Relaxed crystal structures

CuP (Pbca), relaxed in r2SCAN:
{"group": "Pbca", "cell": {"a": 6.078, "b": 5.339, "c": 7.069}, "sites": [["Cu", "8c", 0.3303, 0.9856, 0.1041], ["P", "8c", 0.5464, 0.3529, 0.1011]]}

NiP (Cmc21), relaxed in r2SCAN:
{"group": "Cmc2_1", "cell": {"a": 23.913, "b": 5.942, "c": 4.882}, "sites": [["Ni", "4a", 0, 0.0497, 0.978], ["Ni", "8b", 0.0623, 0.4466, 0.0052], ["Ni", "8b", 0.1484, 0.9438, -0.0073], ["Ni", "8b", 0.2063, 0.5582, 0.9601], ["P", "4a", 0, 0.3129, 0.3148], ["P", "8b", 0.0685, 0.8146, 0.1763], ["P", "8b", 0.1456, 0.3073, 0.1492], ["P", "8b", 0.2106, 0.807, 0.3035]]}
